Relaxed structures from a DFT study of Al(CH3) adsorbed on Al/Ir-terminated IrAl(110)

They can include metastable forms and reference structures, such as a clean host or a free molecule. Learned potentials proposed many of the starting structures, and made any amorphous part.

A slab (Al33CH3Ir32), relaxed in rev-vdW-DF2 with the first 32 atoms held:
69
Lattice="10.4141 0 0 -3.4714 9.8185 0 0 0 25" pbc="T T F"
Ir 0.868 1.227 6
Al 3.471 1.227 6
Ir 6.075 1.227 6
Al 8.678 1.227 6
Al 0 3.682 6
Ir 2.603 3.682 6
Al 5.207 3.682 6
Ir 7.81 3.682 6
Ir -0.868 6.136 6
Al 1.736 6.136 6
Ir 4.339 6.136 6
Al 6.943 6.136 6
Al -1.736 8.591 6
Ir 0.868 8.591 6
Al 3.471 8.591 6
Ir 6.075 8.591 6
Al 0 0 8.126
Ir 2.603 0 8.126
Al 5.207 0 8.126
Ir 7.81 0 8.126
Ir -0.868 2.455 8.126
Al 1.736 2.455 8.126
Ir 4.339 2.455 8.126
Al 6.943 2.455 8.126
Al -1.736 4.909 8.126
Ir 0.868 4.909 8.126
Al 3.471 4.909 8.126
Ir 6.075 4.909 8.126
Ir -2.603 7.364 8.126
Al 0 7.364 8.126
Ir 2.603 7.364 8.126
Al 5.207 7.364 8.126
Ir 0.881 1.213 10.209
Ir 6.061 1.241 10.209
Ir 2.621 3.674 10.209
Ir 7.806 3.683 10.198
Ir -0.871 6.14 10.198
Ir 4.342 6.133 10.197
Ir 0.85 8.599 10.209
Ir 6.079 8.59 10.197
Al 3.472 1.227 10.311
Al 8.678 1.228 10.266
Al -0.004 3.684 10.275
Al 5.215 3.693 10.275
Al 1.736 6.137 10.266
Al 6.943 6.136 10.277
Al -1.743 8.581 10.275
Al 3.475 8.588 10.275
Ir 7.837 0.005 12.273
Ir 9.52 2.45 12.274
Ir 0.864 4.935 12.273
Ir 6.074 4.909 12.286
Ir 2.608 7.338 12.273
Ir -2.603 7.365 12.285
Ir 2.607 0.005 12.371
Ir 4.336 2.45 12.37
Al 1.677 2.496 12.426
Al 1.795 9.777 12.427
Al 6.929 2.448 12.549
Al -1.731 4.906 12.518
Al 5.202 7.368 12.518
Al 0.015 0.007 12.551
Al 3.469 4.893 12.55
Al 0.002 7.379 12.55
Al 3.472 1.225 14.336
C 3.474 1.243 16.287
H 2.944 0.37 16.696
H 4.505 1.239 16.674
H 2.981 2.154 16.662

A slab (Al33CH3Ir32), relaxed in rev-vdW-DF2 with the first 32 atoms held:
69
Lattice="10.4141 0 0 -3.4714 9.8185 0 0 0 25" pbc="T T F"
Ir 0.868 1.227 6
Al 3.471 1.227 6
Ir 6.075 1.227 6
Al 8.678 1.227 6
Al 0 3.682 6
Ir 2.603 3.682 6
Al 5.207 3.682 6
Ir 7.81 3.682 6
Ir -0.868 6.136 6
Al 1.736 6.136 6
Ir 4.339 6.136 6
Al 6.943 6.136 6
Al -1.736 8.591 6
Ir 0.868 8.591 6
Al 3.471 8.591 6
Ir 6.075 8.591 6
Al 0 0 8.126
Ir 2.603 0 8.126
Al 5.207 0 8.126
Ir 7.81 0 8.126
Ir -0.868 2.455 8.126
Al 1.736 2.455 8.126
Ir 4.339 2.455 8.126
Al 6.943 2.455 8.126
Al -1.736 4.909 8.126
Ir 0.868 4.909 8.126
Al 3.471 4.909 8.126
Ir 6.075 4.909 8.126
Ir -2.603 7.364 8.126
Al 0 7.364 8.126
Ir 2.603 7.364 8.126
Al 5.207 7.364 8.126
Ir 6.076 1.226 10.194
Ir 0.825 1.253 10.228
Ir 7.854 3.646 10.236
Ir 2.578 3.703 10.217
Ir -0.841 6.121 10.222
Ir 4.34 6.138 10.194
Ir 0.865 8.596 10.196
Ir 6.069 8.593 10.191
Al 3.471 1.227 10.274
Al 8.664 1.209 10.299
Al -0.004 3.676 10.31
Al 5.205 3.682 10.263
Al 6.94 6.136 10.274
Al 1.756 6.169 10.263
Al -1.736 8.589 10.263
Al 3.466 8.588 10.259
Ir 4.347 2.467 12.273
Ir 0.888 4.936 12.346
Ir 6.048 4.903 12.274
Ir -2.605 7.38 12.272
Ir 2.615 7.394 12.283
Ir -0.885 9.81 12.274
Ir 4.297 9.773 12.284
Al 1.803 2.418 12.413
Al 8.592 4.964 12.419
Al 6.927 9.773 12.441
Al 6.895 2.436 12.476
Ir 9.504 2.434 12.509
Al 3.491 4.936 12.526
Al 0.007 7.403 12.517
Al 5.177 0.008 12.556
Al 5.211 7.348 12.554
Al 0.039 3.905 14.273
C 9.521 1.946 14.725
H 8.498 1.617 14.949
H -0.185 1.142 14.973
H -0.723 2.682 15.586
